Relaxed point defects in InAlSb2 (P-4m2)

Each is one defect in a periodic cell, named by the atoms that it adds and removes. Nearby atoms may have rearranged, and its site needn't be the most stable one. Unless it was free, the lattice is the bulk crystal's, which may come from another functional.

One Sb vacancy (Al12In12Sb23, charge +3), relaxed in r2SCAN+rVV10:
47
Lattice="-4.476 -8.9519 -6.3402 4.476 -8.9519 6.3402 -8.9519 4.476 6.3402" pbc="T T T"
Al -7.223 -6.719 -2.863
Sb -2.335 -13.437 -1.743
Sb -6.685 -8.99 -1.688
Sb -2.247 -9.007 -1.66
Sb -6.691 -4.449 -1.677
Sb -2.25 -4.435 -1.656
In -4.523 -13.361 0.004
In 0.028 -8.966 0.039
In -4.476 -8.901 0.036
In -4.475 -4.522 0.046
In -8.933 -4.523 0.055
Sb -8.86 -2.229 1.638
Sb -4.512 -11.157 1.676
Sb -8.906 -6.759 1.689
Sb -4.451 -6.716 1.728
Sb -0.006 -6.707 1.685
Sb -4.477 -2.266 1.684
Sb 0.008 -2.199 1.745
Sb -0.042 -11.219 1.763
Al -6.752 -11.183 3.124
Al -11.134 -6.71 3.13
Al -2.322 -11.181 3.176
Al -6.687 -6.715 3.181
Al -2.214 -6.714 3.188
Al -6.674 -2.253 3.201
Al -2.272 -2.257 3.158
Al -10.681 -2.247 3.513
Sb -6.61 -13.411 4.599
Sb -6.635 -8.982 4.632
Sb -2.235 -8.955 4.64
Sb 2.158 -8.942 4.592
Sb -2.244 -4.475 4.633
Sb -6.714 0.004 4.636
Sb -6.722 -4.493 4.654
In -8.967 -8.544 6.019
In -8.94 4.071 5.999
In -0.026 -9.017 6.344
In -4.477 -4.473 6.309
In -4.488 -0.018 6.326
In -4.432 -8.9 6.362
In -8.916 0.021 6.364
Sb -0.085 -6.713 7.927
Sb -4.487 -6.679 8.019
Sb -4.481 -2.249 7.992
Al -6.697 -2.234 9.447
Al -6.699 -6.73 9.477
Al -2.265 -6.732 9.49

One Sb vacancy (Al12In12Sb23, charge -3), relaxed in r2SCAN+rVV10:
47
Lattice="-4.476 -8.9519 -6.3402 4.476 -8.9519 6.3402 -8.9519 4.476 6.3402" pbc="T T T"
Al -2.937 -6.916 -3.446
Al -6.018 -6.442 -3.412
Al -2.316 -11.236 -3.198
Sb -6.616 -8.753 -1.844
Sb -2.281 -4.639 -1.82
Sb -2.23 -13.465 -1.719
Sb -2.251 -8.973 -1.745
Sb -6.677 -4.42 -1.68
In -8.873 -8.911 -0.09
In -0.048 -4.422 -0.069
In -0.048 -9.08 0.01
In -4.47 -8.993 -0.023
In -8.953 -4.423 -0.028
In -4.43 -4.434 0.009
In -0.391 -14.194 0.436
Sb -0.028 -2.041 1.55
Sb -0.016 -6.731 1.643
Sb 0.054 -11.413 1.658
Sb -4.433 -11.196 1.706
Sb -8.982 -6.705 1.666
Sb -4.525 -6.732 1.697
Sb -4.509 -2.192 1.704
Sb -9.2 -2.257 1.76
Al -6.831 -2.278 3.119
Al -2.209 -2.131 3.145
Al -6.675 -11.195 3.207
Al 2.267 -11.202 3.238
Al -2.147 -11.13 3.194
Al -6.779 -6.834 3.237
Al 2.218 -6.762 3.17
Al -2.256 -6.678 3.161
Sb -6.73 -13.473 4.618
Sb -6.745 -4.52 4.638
Sb -2.237 -4.405 4.624
Sb -6.705 -0.025 4.607
Sb -2.228 -8.89 4.695
Sb -6.953 -9.05 4.822
Sb 2.449 -8.938 4.76
In -4.56 -9.013 6.327
In 0.102 -8.87 6.336
In -4.483 -4.471 6.336
In 0.013 -4.518 6.338
In -8.626 -12.721 6.679
Sb -4.436 -6.739 8.018
Sb -4.451 -2.203 8.002
Sb 0.258 -6.686 8.116
Al -2.122 -6.732 9.442

One Sb vacancy (Al12In12Sb23, charge -1), relaxed in r2SCAN+rVV10:
47
Lattice="-4.476 -8.9519 -6.3402 4.476 -8.9519 6.3402 -8.9519 4.476 6.3402" pbc="T T T"
Al -2.323 -11.164 -3.216
Al -5.966 -6.682 -3.072
Al -3.003 -6.695 -3.107
Sb -2.202 -13.445 -1.751
Sb -6.669 -8.909 -1.672
Sb -2.316 -8.949 -1.711
Sb -2.304 -4.463 -1.709
Sb -6.677 -4.477 -1.625
In -0.032 -17.27 -0.031
In -4.386 -13.503 0.013
In -0.048 -9.087 -0.022
In -8.999 -4.402 0.015
In -0.034 -4.347 -0.029
In -4.472 -9.034 0.072
In -4.468 -4.391 0.094
Sb 0.046 -11.503 1.569
Sb -0.052 -6.716 1.596
Sb -0.076 -1.944 1.578
Sb -4.378 -11.263 1.727
Sb -9.006 -6.686 1.667
Sb -4.5 -6.726 1.701
Sb -9.365 -2.227 1.791
Sb -4.59 -2.186 1.794
Al -6.646 -11.211 3.142
Al 2.181 -6.721 3.095
Al -2.106 -11.23 3.197
Al -6.769 -6.74 3.168
Al -2.247 -6.727 3.176
Al -6.949 -2.243 3.167
Al -2.245 -2.187 3.187
Sb -6.735 -13.433 4.627
Sb -6.722 -8.995 4.645
Sb 2.239 -8.96 4.579
Sb -6.745 -4.49 4.642
Sb -2.176 -4.467 4.641
Sb -6.738 0.019 4.611
Sb -2.177 -8.968 4.678
In -8.95 -9.65 6.332
In -4.474 -9.027 6.342
In -4.449 -4.463 6.304
In -4.49 0.023 6.317
In 0.076 -8.91 6.397
Sb -4.341 -6.727 7.979
Sb -4.454 -2.227 8.007
Sb 0.427 -6.708 8.135
Al -6.652 -6.744 9.435
Al -2.032 -6.703 9.458

One Sb vacancy (Al12In12Sb23, charge -2, atomic moments summing to 0.4 μB), relaxed in r2SCAN+rVV10:
47
Lattice="-4.476 -8.9519 -6.3402 4.476 -8.9519 6.3402 -8.9519 4.476 6.3402" pbc="T T T"
Al -2.973 -6.8 -3.287
Al -5.944 -6.544 -3.287
Al -2.304 -11.204 -3.192
Sb -6.64 -8.808 -1.778
Sb -2.287 -4.561 -1.761
Sb -2.209 -13.459 -1.716
Sb -2.287 -8.959 -1.722
Sb -6.674 -4.454 -1.661
In -8.916 -8.918 -0.07
In -0.046 -9.079 -0.006
In -4.483 -9.01 0.02
In -8.974 -4.414 -0.011
In -4.451 -4.411 0.047
In -0.033 -4.393 -0.047
In -0.176 -14.174 0.252
Sb 0.05 -11.45 1.626
Sb -0.027 -6.724 1.632
Sb -0.043 -2.013 1.582
Sb -4.411 -11.223 1.716
Sb -8.994 -6.698 1.662
Sb -4.515 -6.728 1.701
Sb -4.548 -2.187 1.743
Sb -9.285 -2.246 1.77
Al 2.208 -6.739 3.14
Al -6.89 -2.26 3.134
Al -6.669 -11.198 3.174
Al -2.134 -11.179 3.2
Al -6.778 -6.792 3.204
Al -2.254 -6.7 3.169
Al -2.23 -2.153 3.172
Sb -6.728 -13.453 4.614
Sb -6.75 -4.505 4.633
Sb -2.212 -4.433 4.634
Sb -6.721 -0.002 4.601
Sb 2.347 -8.951 4.677
Sb -2.21 -8.927 4.688
Sb -6.861 -9.027 4.75
In -4.525 -9.017 6.334
In -4.474 -4.468 6.317
In 0.046 -4.532 6.35
In 0.081 -8.882 6.368
In -8.823 -12.791 6.483
Sb -4.397 -6.73 7.998
Sb -4.454 -2.211 7.997
Sb 0.346 -6.693 8.127
Al -2.079 -6.716 9.439
Al -6.666 -6.738 9.516

One Sb vacancy (Al12In12Sb23, charge -4, atomic moments summing to 0.4 μB), relaxed in r2SCAN+rVV10:
47
Lattice="-4.476 -8.9519 -6.3402 4.476 -8.9519 6.3402 -8.9519 4.476 6.3402" pbc="T T T"
Al -2.983 -6.806 -3.554
Al -5.96 -6.591 -3.522
Al -2.305 -11.233 -3.165
Sb -2.265 -8.902 -1.799
Sb -6.65 -8.814 -1.825
Sb -2.272 -4.608 -1.834
Sb -6.682 -4.513 -1.752
Sb -2.133 -13.449 -1.651
In -8.886 -8.935 -0.072
In -8.953 -4.419 -0.068
In -0.064 -4.424 -0.057
In -4.465 -9.004 -0.046
In -0.072 -9.031 -0.019
In -4.449 -4.431 -0.043
In 0.172 -17.205 0.486
In -0.181 -14.134 0.523
Sb -0.02 -2.101 1.59
Sb 0.044 -11.329 1.651
Sb -4.444 -11.207 1.702
Sb -8.986 -6.698 1.656
Sb -4.507 -6.725 1.663
Sb 0.002 -6.717 1.658
Sb -9.175 -2.261 1.747
Sb -4.49 -2.208 1.687
Al -6.812 -2.254 3.097
Al -6.686 -11.21 3.223
Al -2.158 -11.173 3.192
Al 2.234 -11.165 3.242
Al -6.758 -6.806 3.195
Al -2.253 -6.707 3.155
Al 2.223 -6.735 3.216
Al -2.203 -2.188 3.164
Sb -6.743 -4.502 4.624
Sb -2.228 -4.453 4.647
Sb -6.716 -0.009 4.61
Sb -6.816 -13.457 4.689
Sb -2.234 -8.924 4.69
Sb -6.916 -9.011 4.772
Sb 2.436 -8.927 4.774
In -4.557 -9.012 6.327
In 0.087 -8.864 6.341
In -4.491 -4.485 6.344
In 0.058 -4.536 6.339
Sb -4.46 -6.741 8.033
Sb -4.465 -2.218 8.021
Sb 0.233 -6.696 8.135
Al -2.143 -6.69 9.464

One Al vacancy (Al11In12Sb24, charge -3), loosely relaxed in r2SCAN+rVV10:
47
Lattice="-4.476 -8.9519 -6.3402 4.476 -8.9519 6.3402 -8.9519 4.476 6.3402" pbc="T T T"
Sb -4.271 -6.704 -4.439
Al -6.656 -6.707 -3.234
Al -2.244 -11.153 -3.084
Sb -2.244 -8.778 -1.889
Sb -2.238 -4.663 -1.897
Sb -2.223 -13.451 -1.688
Sb -6.698 -8.935 -1.68
Sb -6.711 -4.488 -1.678
In -4.352 -8.977 -0.072
In -0.125 -8.999 -0.084
In -4.354 -4.441 -0.089
In -0.131 -4.425 -0.081
In -4.47 -13.429 0.002
In -8.955 -8.922 -0.009
In -0.026 -17.777 0.106
In -0.02 -13.545 0.094
In -8.905 -4.352 0.085
Sb -4.484 -6.709 1.636
Sb -0.02 -6.713 1.613
Sb -4.486 -11.179 1.692
Sb 0.016 -11.188 1.675
Sb -8.966 -6.696 1.697
Sb -4.476 -2.243 1.677
Sb 0.014 -2.236 1.681
Sb -9.162 -2.229 1.879
Al -2.245 -6.719 3.13
Al 2.197 -6.718 3.141
Al -6.777 -2.233 3.082
Al -6.719 -11.189 3.21
Al -2.219 -11.212 3.168
Al -6.707 -6.724 3.17
Al -2.229 -2.214 3.162
Al 2.23 -11.236 3.251
Sb -2.25 -8.951 4.641
Sb -6.732 -4.463 4.635
Sb -2.244 -4.477 4.636
Sb -6.733 -0.011 4.648
Sb -6.713 -13.418 4.713
Sb -6.708 -8.949 4.698
Sb 2.257 -8.934 4.652
In 0.005 -8.943 6.334
In -4.495 -4.486 6.336
In -4.441 -9.062 6.424
Sb -4.494 -6.719 8.033
Sb -0.018 -6.708 8.048
Sb -4.479 -2.228 8.024
Al -2.261 -6.695 9.543

One Al vacancy (Al11In12Sb24, charge -2, atomic moments summing to 0.5 μB), relaxed in r2SCAN+rVV10:
47
Lattice="-4.476 -8.9519 -6.3402 4.476 -8.9519 6.3402 -8.9519 4.476 6.3402" pbc="T T T"
Sb -4.252 -6.707 -4.401
Al -2.239 -11.161 -3.17
Al -6.662 -6.704 -3.233
Sb -2.25 -4.65 -1.861
Sb -2.253 -8.822 -1.836
Sb -2.224 -13.43 -1.688
Sb -6.711 -8.939 -1.699
Sb -6.721 -4.484 -1.684
In -4.41 -8.954 -0.055
In -0.074 -8.969 -0.085
In -4.391 -4.452 -0.074
In -0.1 -4.447 -0.084
In -8.955 -8.932 -0.013
In -0.028 -17.762 0.088
In -0.012 -13.556 0.076
In -8.91 -4.331 0.083
Sb -0.016 -6.709 1.637
Sb -4.479 -11.179 1.68
Sb 0.001 -11.196 1.665
Sb -8.946 -6.689 1.679
Sb -4.49 -6.705 1.653
Sb -4.476 -2.243 1.668
Sb -0.008 -2.228 1.659
Sb -9.182 -2.236 1.923
Al -2.252 -6.727 3.146
Al 2.212 -6.714 3.135
Al -6.773 -2.231 3.078
Al -6.712 -11.187 3.202
Al -2.227 -11.205 3.172
Al 2.236 -11.231 3.203
Al -6.711 -6.728 3.181
Al -2.238 -2.225 3.161
Sb -6.712 -4.461 4.631
Sb -2.245 -4.48 4.634
Sb -6.722 -0.011 4.642
Sb -6.711 -13.403 4.713
Sb -6.702 -8.958 4.702
Sb -2.255 -8.959 4.651
Sb 2.251 -8.937 4.65
In 0 -8.943 6.334
In -4.487 -4.488 6.34
In -0.001 -4.477 6.336
In -4.448 -9.073 6.432
Sb -4.474 -6.725 8.038
Sb -0.013 -6.705 8.039
Sb -4.471 -2.228 8.026
Al -2.246 -6.689 9.554

One In vacancy (Al12In11Sb24, charge -3), relaxed in r2SCAN+rVV10:
47
Lattice="-4.476 -8.9519 -6.3402 4.476 -8.9519 6.3402 -8.9519 4.476 6.3402" pbc="T T T"
Al -6.584 -6.7 -3.255
Al -2.373 -11.228 -3.24
Al -2.373 -6.685 -3.245
Sb -2.188 -13.447 -1.706
Sb -6.724 -8.951 -1.728
Sb -2.249 -8.955 -1.747
Sb -6.742 -4.489 -1.697
Sb -2.212 -4.466 -1.702
In -9.107 -4.472 -0.124
In -4.429 -13.466 0.001
In -4.48 -8.966 -0.021
In -0.035 -8.952 -0.004
In -4.474 -4.443 -0.017
In 0.005 -13.551 0.113
In -0.018 -4.351 0.111
Sb 0.001 -15.992 1.472
Sb -0.009 -1.918 1.487
Sb -4.49 -11.202 1.695
Sb 0.029 -11.196 1.699
Sb -8.999 -6.681 1.674
Sb -4.489 -6.71 1.68
Sb 0.018 -6.705 1.695
Sb -8.991 -2.271 1.681
Sb -4.456 -2.207 1.695
Al -2.118 -2.253 3.098
Al -6.714 -11.31 3.245
Al -2.227 -11.192 3.168
Al -6.748 -6.733 3.162
Al -2.231 -6.728 3.173
Al -6.727 -2.214 3.152
Al 2.237 -11.071 3.273
Al 2.234 -6.841 3.265
Sb -6.741 -8.979 4.645
Sb -6.717 -4.472 4.642
Sb -2.224 -4.472 4.646
Sb -6.759 0.028 4.649
Sb -2.208 -8.958 4.674
Sb -7.073 -13.433 4.834
Sb 2.61 -8.955 4.868
In 0.168 -8.944 6.25
In -4.489 0.006 6.332
In -4.484 -8.953 6.352
In -4.466 -4.479 6.363
Sb 0.023 -6.748 8.047
Sb -4.475 -6.719 8.065
Sb -4.483 -2.228 8.052
Al -2.211 -6.598 9.574

One In vacancy (Al12In11Sb24, charge -2, atomic moments summing to 0.5 μB), relaxed in r2SCAN+rVV10:
47
Lattice="-4.476 -8.9519 -6.3402 4.476 -8.9519 6.3402 -8.9519 4.476 6.3402" pbc="T T T"
Al -2.284 -11.18 -3.204
Al -6.657 -6.727 -3.216
Al -2.298 -6.722 -3.214
Sb -2.215 -13.444 -1.718
Sb -6.745 -8.947 -1.679
Sb -2.242 -8.95 -1.682
Sb -6.737 -4.49 -1.71
Sb -2.261 -4.462 -1.717
In -9.096 -4.479 -0.135
In 0.015 -13.573 0.035
In -4.436 -13.452 0.004
In -4.495 -8.97 0.009
In -0.003 -8.953 0.007
In -4.498 -4.453 -0.003
In -0.02 -4.337 0.015
Sb -0.005 -15.982 1.571
Sb -0.007 -1.958 1.597
Sb -4.492 -11.212 1.705
Sb 0.024 -11.231 1.689
Sb -8.969 -6.677 1.666
Sb -4.487 -6.71 1.687
Sb 0.018 -6.667 1.687
Sb -8.97 -2.274 1.659
Sb -4.482 -2.202 1.676
Al -2.203 -2.213 3.137
Al -6.719 -11.312 3.238
Al -2.229 -11.196 3.162
Al 2.245 -11.079 3.239
Al 2.241 -6.824 3.234
Al -6.738 -6.731 3.168
Al -2.231 -6.721 3.164
Al -6.733 -2.227 3.152
Sb -6.705 -8.989 4.637
Sb -6.708 -4.474 4.643
Sb -2.207 -4.467 4.629
Sb -6.74 0.029 4.627
Sb -2.195 -8.956 4.654
Sb -7.053 -13.446 4.828
Sb 2.57 -8.949 4.846
In 0.146 -8.938 6.248
In -4.458 -8.952 6.348
In -4.455 -4.469 6.342
In -4.514 0.002 6.355
Sb -4.47 -6.709 8.036
Sb 0.004 -6.737 8.031
Sb -4.476 -2.235 8.044
Al -2.222 -6.603 9.554

One interstitial Sb atom (Al12In12Sb25, charge +1), loosely relaxed in r2SCAN+rVV10:
49
Lattice="-4.476 -8.9519 -6.3402 4.476 -8.9519 6.3402 -8.9519 4.476 6.3402" pbc="T T T"
Al -7.076 -6.599 -3.278
Sb -4.122 -6.649 -2.64
Sb -2.285 -13.466 -1.795
Sb -6.696 -8.873 -1.81
Sb -2.098 -4.569 -1.675
Sb -6.796 -4.405 -1.734
Sb -1.945 -9.289 -1.46
In -4.411 -8.95 -0.09
In -4.489 -4.433 -0.061
In -8.991 -4.487 -0.036
Sb -0.737 -15.51 1.145
Sb -4.548 -11.188 1.599
Sb -8.92 -6.715 1.635
Sb -4.463 -6.699 1.589
Sb -8.781 -2.222 1.577
Sb -4.432 -2.2 1.626
Sb 0.017 -6.738 1.73
Sb 0.038 -2.148 1.687
Sb -0.044 -11.272 1.806
Al -6.755 -11.184 3.104
Al -2.372 -11.146 3.132
Al -11.136 -6.775 3.106
Al -6.674 -6.702 3.102
Al -2.269 -6.692 3.124
Al -6.626 -2.232 3.144
Al -2.221 -2.196 3.105
Al 2.2 -11.307 3.172
Al -10.56 -2.611 3.429
Sb -6.747 -13.389 4.615
Sb 2.189 -9.049 4.593
Sb -6.691 -8.941 4.571
Sb -2.288 -8.92 4.595
Sb -6.662 -4.477 4.601
Sb -2.227 -4.438 4.56
Sb -6.716 0.016 4.602
In -8.972 -8.697 6.137
In -4.5 -8.883 6.308
In -0.046 -8.933 6.278
In -0.02 -4.478 6.275
In -4.429 -4.442 6.277
In -4.453 0.023 6.276
In -8.683 -4.57 6.531
In -8.802 -0.001 6.465
Sb -0.319 -6.7 7.942
Sb -4.604 -6.664 7.978
Sb -4.498 -2.221 7.963
Al -2.44 -6.683 9.503
Al -6.689 -2.317 9.502
In -4.514 -4.487 12.593

One interstitial Sb atom (Al12In12Sb25, charge +3), relaxed in r2SCAN+rVV10:
49
Lattice="-4.476 -8.9519 -6.3402 4.476 -8.9519 6.3402 -8.9519 4.476 6.3402" pbc="T T T"
Al -6.853 -6.707 -3.381
Sb -2.239 -13.465 -1.761
Sb -2.237 -8.967 -1.761
Sb -2.175 -4.515 -1.78
Sb -6.748 -8.901 -1.702
Sb -6.683 -4.484 -1.737
Sb -4.476 -6.699 -1.578
In -8.964 -4.524 -0.052
In -4.463 -9.214 0.139
In -4.401 -4.18 0.122
Sb -0.003 -15.686 1.549
Sb -8.826 -2.22 1.513
Sb -0.011 -11.186 1.592
Sb -4.451 -6.683 1.606
Sb 0.056 -6.738 1.638
Sb -0.008 -2.262 1.625
Sb -8.987 -6.697 1.667
Sb -4.489 -11.412 1.761
Sb -4.449 -1.991 1.75
Al -11.039 -2.278 2.947
Al -6.766 -11.178 3.144
Al -2.18 -11.179 3.102
Al -11.233 -6.769 3.107
Al -6.739 -6.713 3.089
Al -2.17 -6.701 3.079
Al -2.177 -2.22 3.139
Al -6.719 -2.228 3.151
Sb -2.272 -8.937 4.537
Sb -6.7 -13.413 4.587
Sb 2.262 -8.977 4.572
Sb -6.705 -8.938 4.567
Sb -6.715 -4.484 4.558
Sb -2.301 -4.473 4.558
Sb -6.729 0.025 4.577
In -8.949 -8.91 6.241
In -4.477 -8.894 6.245
In -0.009 -8.89 6.184
In -0.036 -4.511 6.19
In -8.919 -4.46 6.282
In -4.511 -4.481 6.282
In -8.899 -0.042 6.331
In -4.555 0.03 6.341
Sb -0.136 -6.703 7.899
Sb -4.459 -2.244 7.943
Sb -4.519 -6.707 7.962
Al -6.752 -6.712 9.414
Al -6.665 -2.266 9.447
Al -2.312 -6.693 9.455
In -4.465 -4.555 12.596

One interstitial Sb atom (Al12In12Sb25, charge -1), relaxed in r2SCAN+rVV10:
49
Lattice="-4.476 -8.9519 -6.3402 4.476 -8.9519 6.3402 -8.9519 4.476 6.3402" pbc="T T T"
Al -2.233 -11.176 -3.109
Al -6.912 -6.573 -3.021
Sb -2.206 -8.897 -1.709
Sb -2.166 -4.47 -1.698
Sb -2.268 -13.422 -1.643
Sb -6.691 -8.872 -1.649
Sb -6.699 -4.344 -1.559
In 0.002 -8.933 0.024
In -4.414 -8.847 0
In -4.375 -4.397 -0.007
In -4.493 -13.401 0.08
In -8.84 -8.949 0.131
In -8.964 -4.428 0.123
In -0.317 0.003 0.206
Sb -0.043 -11.198 1.671
Sb -4.5 -11.075 1.668
Sb -0.032 -6.703 1.727
Sb -4.473 -6.614 1.688
Sb -4.441 -2.2 1.727
Sb -8.948 -6.676 1.756
Sb -0.007 -2.274 1.763
Sb -8.859 -2.155 1.806
Sb -0.2 -15.58 1.891
Al 2.201 -11.231 3.128
Al -11.212 -2.207 3.123
Al -6.72 -11.197 3.232
Al -2.272 -11.146 3.159
Al -2.27 -6.657 3.208
Al 2.205 -6.69 3.204
Al -6.687 -6.518 3.2
Al -2.236 -2.185 3.24
Al -6.638 -2.149 3.27
Sb -5.721 -13.736 3.74
Sb -6.76 -8.796 4.535
Sb 2.198 -8.992 4.578
Sb -2.3 -8.918 4.638
Sb -6.683 -4.364 4.72
Sb -2.24 -4.431 4.702
Sb -6.612 -0.011 4.789
Sb -7.022 -12.114 5.766
In -0.021 -9.045 6.24
In -8.935 -8.993 6.344
In -4.577 -9.005 6.284
In -4.453 -4.467 6.414
In -8.917 -0.004 6.369
Sb -0.007 -6.831 7.928
Sb -4.565 -6.779 7.976
Sb -4.482 -2.26 8.125
Al -2.332 -6.985 9.393

One interstitial Sb atom (Al12In12Sb25, charge -3), loosely relaxed in r2SCAN+rVV10:
49
Lattice="-4.476 -8.9519 -6.3402 4.476 -8.9519 6.3402 -8.9519 4.476 6.3402" pbc="T T T"
Al -6.867 -6.682 -3.152
Sb -2.312 -13.283 -1.918
Sb -2.434 -4.618 -1.862
Sb -2.261 -8.958 -1.817
Sb -6.687 -8.951 -1.709
Sb -7.126 -4.5 -1.659
In -4.654 -4.44 -0.156
In -0.169 -4.417 -0.165
In -0.14 -13.407 -0.145
In -4.424 -8.938 -0.027
In -8.877 -8.738 0.031
Sb -10.481 -4.495 0.807
In -7.694 -4.252 1.246
Sb -0.304 -15.615 1.569
Sb -4.505 -11.205 1.64
Sb -0.101 -11.21 1.606
Sb -0.013 -6.664 1.565
Sb -0.137 -2.234 1.609
Sb -4.413 -6.688 1.662
Sb -4.458 -2.289 1.684
Sb -8.542 -6.948 2.092
Al -11.288 -2.554 2.62
Sb -8.968 -1.288 2.605
Al -11.118 -6.511 2.746
Al 2.129 -11.265 3.129
Al -2.193 -6.726 3.131
Al -2.29 -11.292 3.163
Al -6.729 -11.195 3.164
Al -6.659 -2.472 3.164
Al -2.263 -2.271 3.181
Al -6.348 -6.948 3.497
Sb 1.975 -8.943 4.486
Sb -7.031 -13.449 4.55
Sb -2.256 -9.009 4.596
Sb -2.267 -4.505 4.669
Sb -6.65 -0.077 4.742
Sb -6.567 -4.595 4.803
Sb -6.599 -9.185 4.888
In 4.119 -8.941 6.245
In -8.986 -4.477 6.247
In 0.044 -4.503 6.273
In -0.092 -8.965 6.389
In -4.333 -9.131 6.453
In -4.386 -4.422 6.535
Sb -4.534 -6.745 8.038
Sb -0.142 -6.703 8.039
Sb -4.462 -2.092 8.021
Al -6.755 -2.176 9.433
Al -2.348 -6.831 9.585

One interstitial Sb atom (Al12In12Sb25, charge -2, atomic moments summing to 0.4 μB), relaxed in r2SCAN+rVV10:
49
Lattice="-4.476 -8.9519 -6.3402 4.476 -8.9519 6.3402 -8.9519 4.476 6.3402" pbc="T T T"
Al -2.405 -11.283 -3.174
Al -6.754 -6.673 -3.187
Sb -2.345 -4.689 -1.88
Sb -2.366 -13.513 -1.677
Sb -2.294 -9.067 -1.67
Sb -6.685 -8.935 -1.721
Sb -7.068 -4.502 -1.668
In -4.584 -4.416 -0.237
In -8.922 -8.858 -0.053
In -0.171 -4.455 -0.106
In -0.054 -8.975 0.011
In -4.494 -8.909 0.048
Sb -10.319 -4.806 0.96
In -7.588 -4.091 1.299
Sb -0.111 -15.706 1.566
Sb -0.045 -11.256 1.646
Sb -0.038 -6.677 1.624
Sb -4.44 -6.599 1.623
Sb -0.127 -2.238 1.614
Sb -4.512 -11.18 1.669
Sb -4.482 -2.288 1.661
Sb -8.925 -7.07 2.073
Sb -8.983 -1.329 2.352
Al -11.187 -2.694 2.795
Al -6.751 -11.127 3.14
Al -2.242 -6.705 3.141
Al 2.181 -6.746 3.123
Al -2.266 -11.293 3.151
Al -6.574 -6.527 3.208
Al -2.279 -2.252 3.155
Al -6.622 -2.19 3.263
Sb 2.077 -9.036 4.515
Sb -6.765 -13.387 4.562
Sb -2.232 -8.996 4.559
Sb -6.703 -8.892 4.596
Sb -2.301 -4.478 4.661
Sb -6.721 0.085 4.729
Sb -6.676 -4.388 4.792
In -4.469 -9.069 6.217
In -8.984 -8.969 6.241
In 4.324 -8.974 6.158
In -0.059 -8.977 6.344
In -0.089 -4.514 6.38
In -4.451 -4.426 6.482
Sb -4.501 -6.764 7.949
Sb -0.07 -6.753 8.048
Sb -4.505 -2.13 8.013
Al -6.737 -6.855 9.452
Al -2.323 -6.713 9.508

One interstitial Al atom (Al25In24Sb48, charge +3), relaxed in r2SCAN+rVV10:
97
Lattice="0 8.9519 12.6803 8.9519 -13.4279 0 8.9519 13.4279 0" pbc="T T T"
In 4.515 -4.484 0.01
In 13.424 -4.486 0.006
In 8.964 -0.002 0.012
In 4.505 4.487 0.013
In 8.967 4.477 0.006
In 13.425 4.49 0.007
Sb 8.957 -11.147 1.669
Sb 8.964 -6.714 1.71
Sb 4.508 -2.233 1.671
Sb 8.961 -2.245 1.687
Sb 13.409 -2.237 1.67
Sb 4.506 2.232 1.67
Sb 8.962 2.238 1.689
Sb 13.411 2.237 1.668
Sb 4.486 6.716 1.687
Sb 8.965 6.716 1.714
Sb 13.438 6.715 1.687
Sb 8.96 11.15 1.668
Al 6.71 -6.714 3.165
Al 11.212 -6.711 3.168
Al 6.729 -2.259 3.172
Al 11.187 -2.259 3.174
Al 2.308 2.296 3.173
Al 6.729 2.261 3.17
Al 11.19 2.262 3.174
Al 15.605 2.3 3.169
Al 6.711 6.714 3.166
Al 11.214 6.713 3.169
Al 6.654 11.133 3.167
Al 11.261 11.13 3.171
Al 8.969 13.43 3.167
Sb 6.732 -4.486 4.644
Sb 11.192 -4.484 4.648
Sb 6.742 0.001 4.614
Sb 11.192 0.001 4.618
Sb 6.736 4.485 4.644
Sb 11.19 4.486 4.649
Sb 2.299 -0.002 4.679
Sb 15.628 0.002 4.671
Sb 2.25 4.495 4.665
Sb 15.674 4.496 4.666
Sb 6.729 8.936 4.662
Sb 11.198 8.932 4.666
In 8.962 -8.922 6.337
In 8.96 -4.473 6.337
In 4.507 4.5 6.325
In 8.962 4.477 6.344
In 13.421 4.498 6.328
In 4.473 8.934 6.322
In 8.962 8.92 6.345
In 13.454 8.93 6.325
In 8.966 0.008 6.358
In 4.669 0.002 6.475
In 13.267 0.002 6.477
In 8.96 13.43 6.468
Sb 8.962 -6.701 8.026
Sb 8.96 -2.242 8.019
Sb 8.965 2.241 8.028
Sb 4.484 2.286 8.038
Sb 13.452 2.283 8.043
Sb 4.497 6.718 8.024
Sb 8.961 6.699 8.034
Sb 13.429 6.714 8.028
Sb 4.499 11.144 8.042
Sb 8.958 11.143 8.043
Sb 13.422 11.145 8.039
Sb 8.964 15.72 8.044
Al 6.73 -2.244 9.498
Al 11.189 -2.246 9.495
Al 11.194 2.248 9.512
Al 6.735 2.252 9.514
Al 2.25 6.72 9.481
Al 6.726 6.713 9.51
Al 11.195 6.713 9.51
Al 15.673 6.72 9.484
Al 6.725 11.194 9.536
Al 11.192 11.195 9.531
Al 6.728 15.661 9.531
Al 11.203 15.658 9.522
Sb 6.681 -0.011 10.969
Sb 11.254 -0.014 10.967
Sb 2.304 4.494 10.969
Sb 6.733 4.481 10.993
Sb 11.203 4.478 10.99
Sb 15.642 4.498 10.976
Sb 2.3 8.947 10.976
Sb 6.745 8.946 10.985
Sb 11.18 8.95 10.981
Sb 15.62 8.947 10.979
Sb 6.733 13.43 10.999
Sb 11.197 13.431 10.994
In 8.968 0.17 12.539
In 8.976 17.741 12.545
In 8.961 -4.475 12.554
In 8.97 4.477 12.677
In 4.522 8.953 12.675
In 13.398 8.953 12.678
